Relaxed structures from a DFT study of the reaction AsH3(g) + CH3* → AsH2* + CH4(g) (exchange with a surface group; the molecule's H atom bonds to the surface group's C atom, and the rest of the molecule stays on the surface) at a surface Al atom on otherwise clean AlAs(110)

They can include metastable forms and reference structures, such as a clean host or a free molecule. Learned potentials proposed many of the starting structures, and made any amorphous part.

A slab (Al30As30CH16), relaxed in r2SCAN+rVV10 with the first 24 atoms held:
77
Lattice="12.0183 0 0 0 11.331 0 0 0 25" pbc="T T F"
H 0 0.912 6
H 4.006 0.912 6
H 8.012 0.912 6
H 2.003 3.366 6.041
H 6.009 3.366 6.041
H 10.015 3.366 6.041
H 0 6.578 6
H 4.006 6.578 6
H 8.012 6.578 6
H 2.003 9.031 6.041
H 6.009 9.031 6.041
H 10.015 9.031 6.041
Al 0 0 7.29
Al 4.006 0 7.29
Al 8.012 0 7.29
As 2.003 4.249 7.29
As 6.009 4.249 7.29
As 10.015 4.249 7.29
Al 0 5.665 7.29
Al 4.006 5.665 7.29
Al 8.012 5.665 7.29
As 2.003 9.915 7.29
As 6.009 9.915 7.29
As 10.015 9.915 7.29
As -0.001 1.346 9.319
As 4.009 1.345 9.319
As 8.01 1.35 9.313
Al 2.006 2.756 9.254
Al 6.009 2.766 9.269
Al 10.012 2.762 9.268
As 0.002 7.02 9.31
As 4.008 7.002 9.331
As 8.011 7.01 9.32
Al 2.014 8.426 9.269
Al 6.005 8.423 9.265
Al 10.01 8.426 9.263
As 2.007 4.181 11.261
As 6.01 4.159 11.297
As 10.012 4.163 11.299
Al 4.023 5.601 11.335
Al 8.004 5.593 11.303
Al 12.01 5.591 11.276
As 2.007 9.814 11.308
As 6.016 9.814 11.299
As 10.005 9.823 11.291
Al -0.001 11.237 11.285
Al 4.014 11.241 11.288
Al 8.007 11.258 11.286
Al 2.017 2.726 13.24
As 4.031 1.355 13.294
As 8.001 1.373 13.281
As 12.012 1.356 13.288
As 8.002 7.009 13.324
As 12.016 7.058 13.264
Al 6.009 2.829 13.393
Al 10.009 2.781 13.366
As 4.014 6.97 13.358
Al 2.054 8.438 13.39
Al 5.981 8.434 13.375
Al 9.991 8.454 13.365
Al 11.852 5.252 14.825
Al 4.011 10.834 14.844
Al 12.016 10.828 14.828
Al 8.009 10.858 14.829
Al 7.972 5.149 14.887
As 2.037 4.276 15.168
Al 4.199 5.621 15.442
As 6.014 3.97 15.533
As 9.986 3.972 15.537
As 1.999 9.686 15.516
As 6.018 9.684 15.504
As 10.008 9.679 15.499
H 1.824 3.316 16.313
C 4.026 6.605 17.119
H 3.137 7.241 17.139
H 4.894 7.246 17.298
H 3.958 5.901 17.954

A slab (Al30As31CH19), relaxed in r2SCAN+rVV10 with the first 24 atoms held:
81
Lattice="12.0183 0 0 0 11.331 0 0 0 25" pbc="T T F"
H 0 0.912 6
H 4.006 0.912 6
H 8.012 0.912 6
H 2.003 3.366 6.041
H 6.009 3.366 6.041
H 10.015 3.366 6.041
H 0 6.578 6
H 4.006 6.578 6
H 8.012 6.578 6
H 2.003 9.031 6.041
H 6.009 9.031 6.041
H 10.015 9.031 6.041
Al 0 0 7.29
Al 4.006 0 7.29
Al 8.012 0 7.29
As 2.003 4.249 7.29
As 6.009 4.249 7.29
As 10.015 4.249 7.29
Al 0 5.665 7.29
Al 4.006 5.665 7.29
Al 8.012 5.665 7.29
As 2.003 9.915 7.29
As 6.009 9.915 7.29
As 10.015 9.915 7.29
As -0.001 1.348 9.316
As 4.009 1.345 9.318
As 8.01 1.351 9.313
Al 2.006 2.758 9.255
Al 6.009 2.767 9.27
Al 10.013 2.764 9.269
As 0.001 7.012 9.316
As 4.007 7.002 9.33
As 8.011 7.01 9.32
Al 2.009 8.421 9.267
Al 6.005 8.422 9.264
Al 10.013 8.421 9.261
As 2.009 4.182 11.261
As 6.012 4.162 11.298
As 10.01 4.165 11.298
Al 4.024 5.602 11.335
Al 8.007 5.596 11.306
Al 12.01 5.589 11.292
As 2.005 9.815 11.303
As 6.014 9.812 11.298
As 10.005 9.821 11.288
Al 4.013 11.239 11.283
Al 12.015 11.236 11.277
Al 8.005 11.254 11.282
Al 2.008 2.733 13.241
As 4.028 1.363 13.281
As 8.003 1.368 13.274
As 12.003 1.366 13.271
As 0.002 7.034 13.277
As 8.007 7.006 13.334
Al 6.009 2.826 13.39
Al 10.002 2.793 13.366
As 4.013 6.977 13.356
Al 2.04 8.432 13.377
Al 5.986 8.429 13.371
Al 10.01 8.44 13.351
Al 0.002 10.85 14.807
Al 4.038 10.851 14.83
Al 8.009 10.858 14.825
Al 7.975 5.133 14.891
Al 11.853 5.402 15.061
As 2.026 4.275 15.155
Al 4.175 5.604 15.423
As 6.004 3.97 15.531
As 9.982 3.96 15.521
As 2.013 9.724 15.491
As 6.025 9.678 15.509
As 10.023 9.687 15.486
H 1.892 3.326 16.325
H 3.202 7.365 17.043
C 3.993 6.611 17.097
As 11.93 6.741 17.263
H 4.918 7.137 17.345
H 0.72 7.997 17.403
H 3.768 5.93 17.925
H 10.629 7.18 17.862
H 0.452 5.95 18.421

A slab (Al30As31CH19), relaxed in r2SCAN+rVV10 with the first 24 atoms held:
81
Lattice="12.0183 0 0 0 11.331 0 0 0 25" pbc="T T F"
H 0 0.912 6
H 4.006 0.912 6
H 8.012 0.912 6
H 2.003 3.366 6.041
H 6.009 3.366 6.041
H 10.015 3.366 6.041
H 0 6.578 6
H 4.006 6.578 6
H 8.012 6.578 6
H 2.003 9.031 6.041
H 6.009 9.031 6.041
H 10.015 9.031 6.041
Al 0 0 7.29
Al 4.006 0 7.29
Al 8.012 0 7.29
As 2.003 4.249 7.29
As 6.009 4.249 7.29
As 10.015 4.249 7.29
Al 0 5.665 7.29
Al 4.006 5.665 7.29
Al 8.012 5.665 7.29
As 2.003 9.915 7.29
As 6.009 9.915 7.29
As 10.015 9.915 7.29
As 0 1.346 9.318
As 4.007 1.344 9.319
As 8.01 1.353 9.312
Al 2.005 2.757 9.253
Al 6.007 2.768 9.271
Al 10.014 2.763 9.269
As 0 7.02 9.312
As 4.009 7.004 9.33
As 8.011 7.003 9.323
Al 2.012 8.423 9.267
Al 6.009 8.421 9.264
Al 10.006 8.423 9.262
As 2.009 4.184 11.258
As 6.009 4.161 11.298
As 10.013 4.165 11.3
Al 4.026 5.603 11.334
Al 8.005 5.592 11.314
Al 12.009 5.592 11.28
As 2.004 9.81 11.307
As 6.016 9.814 11.296
As 10.002 9.823 11.288
Al 4.012 11.234 11.283
Al 12.015 11.234 11.28
Al 8.007 11.261 11.284
Al 2.018 2.712 13.223
As 4.036 1.348 13.284
As 7.998 1.39 13.273
As 12.004 1.36 13.275
As 8.002 6.991 13.327
As 12.012 7.055 13.275
Al 6.002 2.841 13.398
Al 10.005 2.798 13.372
As 4.017 6.969 13.36
Al 2.054 8.431 13.387
Al 5.997 8.424 13.363
Al 9.978 8.446 13.356
Al 11.844 5.236 14.828
Al 0.02 10.841 14.813
Al 4.014 10.834 14.837
Al 8.019 10.879 14.814
Al 7.958 5.298 15.104
As 2.03 4.257 15.153
Al 4.18 5.601 15.436
As 5.995 3.965 15.527
As 9.979 3.969 15.539
As 2.007 9.684 15.517
As 6.035 9.694 15.492
As 10.021 9.705 15.48
H 1.821 3.293 16.296
C 3.925 6.639 17.082
H 4.584 7.511 17.124
H 2.903 7.02 17.153
As 7.969 6.648 17.312
H 8.934 7.767 17.579
H 6.714 7.27 17.842
H 4.117 6.02 17.964
H 8.298 5.76 18.478

A slab (Al30As31CH19), relaxed in r2SCAN+rVV10 with the first 24 atoms held:
81
Lattice="12.0183 0 0 0 11.331 0 0 0 25" pbc="T T F"
H 0 0.912 6
H 4.006 0.912 6
H 8.012 0.912 6
H 2.003 3.366 6.041
H 6.009 3.366 6.041
H 10.015 3.366 6.041
H 0 6.578 6
H 4.006 6.578 6
H 8.012 6.578 6
H 2.003 9.031 6.041
H 6.009 9.031 6.041
H 10.015 9.031 6.041
Al 0 0 7.29
Al 4.006 0 7.29
Al 8.012 0 7.29
As 2.003 4.249 7.29
As 6.009 4.249 7.29
As 10.015 4.249 7.29
Al 0 5.665 7.29
Al 4.006 5.665 7.29
Al 8.012 5.665 7.29
As 2.003 9.915 7.29
As 6.009 9.915 7.29
As 10.015 9.915 7.29
As 0 1.345 9.319
As 4.007 1.344 9.318
As 8.01 1.352 9.311
Al 2.005 2.757 9.254
Al 6.007 2.767 9.27
Al 10.015 2.763 9.27
As 0 7.02 9.311
As 4.008 7.002 9.331
As 8.011 7.004 9.323
Al 2.013 8.423 9.268
Al 6.008 8.42 9.264
Al 10.007 8.423 9.261
As 2.005 4.184 11.261
As 6.008 4.162 11.295
As 10.012 4.164 11.301
Al 4.024 5.602 11.337
Al 8.003 5.591 11.312
Al 12.007 5.593 11.28
As 2.007 9.808 11.309
As 6.016 9.814 11.296
As 10.005 9.823 11.287
Al 0 11.233 11.282
Al 4.012 11.236 11.284
Al 8.008 11.259 11.281
Al 2.016 2.719 13.231
As 4.034 1.359 13.279
As 8.001 1.386 13.268
As 12.007 1.351 13.283
As 8.001 6.991 13.324
As 12.01 7.054 13.276
Al 6.01 2.843 13.394
Al 10.01 2.79 13.369
As 4.017 6.967 13.365
Al 2.052 8.428 13.39
Al 5.993 8.426 13.366
Al 9.974 8.444 13.352
Al 11.855 5.235 14.832
Al -0.001 10.827 14.823
Al 3.992 10.848 14.83
Al 8.003 10.879 14.812
Al 7.985 5.296 15.101
As 2.046 4.267 15.164
Al 4.209 5.6 15.44
As 6.021 3.964 15.524
As 9.996 3.956 15.536
As 1.996 9.683 15.52
As 6.01 9.712 15.484
As 9.996 9.689 15.486
H 1.832 3.3 16.304
C 4.032 6.623 17.103
H 3.067 7.134 17.171
H 4.802 7.396 17.187
As 8.098 6.684 17.29
H 7.302 7.935 17.519
H 9.427 7.136 17.818
H 4.125 5.957 17.966
H 7.643 5.881 18.476

A slab (Al30As31H15), relaxed in r2SCAN+rVV10 with the first 24 atoms held:
76
Lattice="12.0183 0 0 0 11.331 0 0 0 25" pbc="T T F"
H 0 0.912 6
H 4.006 0.912 6
H 8.012 0.912 6
H 2.003 3.366 6.041
H 6.009 3.366 6.041
H 10.015 3.366 6.041
H 0 6.578 6
H 4.006 6.578 6
H 8.012 6.578 6
H 2.003 9.031 6.041
H 6.009 9.031 6.041
H 10.015 9.031 6.041
Al 0 0 7.29
Al 4.006 0 7.29
Al 8.012 0 7.29
As 2.003 4.249 7.29
As 6.009 4.249 7.29
As 10.015 4.249 7.29
Al 0 5.665 7.29
Al 4.006 5.665 7.29
Al 8.012 5.665 7.29
As 2.003 9.915 7.29
As 6.009 9.915 7.29
As 10.015 9.915 7.29
Al 2.01 2.747 9.249
As 0.001 1.343 9.325
As 4.007 1.332 9.329
As 8.01 1.35 9.318
Al 6.001 2.755 9.265
Al 10.015 2.755 9.264
As 4.008 7.02 9.31
As 8.013 7.009 9.317
As 12.016 7.018 9.311
Al 2.003 8.434 9.273
Al 6.015 8.434 9.27
Al 10.01 8.432 9.269
As 6.01 4.146 11.304
As 10.01 4.141 11.304
As 2.005 4.169 11.263
Al 4.021 5.585 11.272
Al 8.01 5.58 11.289
Al 12.003 5.574 11.267
As 2.005 9.826 11.303
As 6.018 9.833 11.291
As 10.006 9.837 11.293
Al 0 11.25 11.307
Al 4.013 11.252 11.329
Al 8.007 11.272 11.305
Al 2.045 2.676 13.225
As 4.018 7.074 13.24
As 12.015 7.06 13.231
As 12.016 1.336 13.342
As 8.002 1.351 13.34
As 8.001 7.029 13.276
As 4.023 1.279 13.359
Al 5.973 2.756 13.371
Al 10.012 2.761 13.377
Al 2.008 8.503 13.41
Al 6.02 8.512 13.392
Al 9.996 8.468 13.364
Al 8.006 5.207 14.845
Al 4.214 5.317 14.834
Al 11.809 5.307 14.826
Al 0.027 10.777 14.889
Al 7.977 10.799 14.891
As 2.003 4.298 15.16
Al 4.002 11.123 15.377
As 6.042 3.989 15.547
As 9.976 3.989 15.55
As 2.012 9.639 15.533
As 10.008 9.649 15.507
As 5.993 9.652 15.524
H 2.046 3.359 16.338
As 3.763 1.267 17.338
H 5.246 1.384 17.624
H 3.6 0.072 18.26
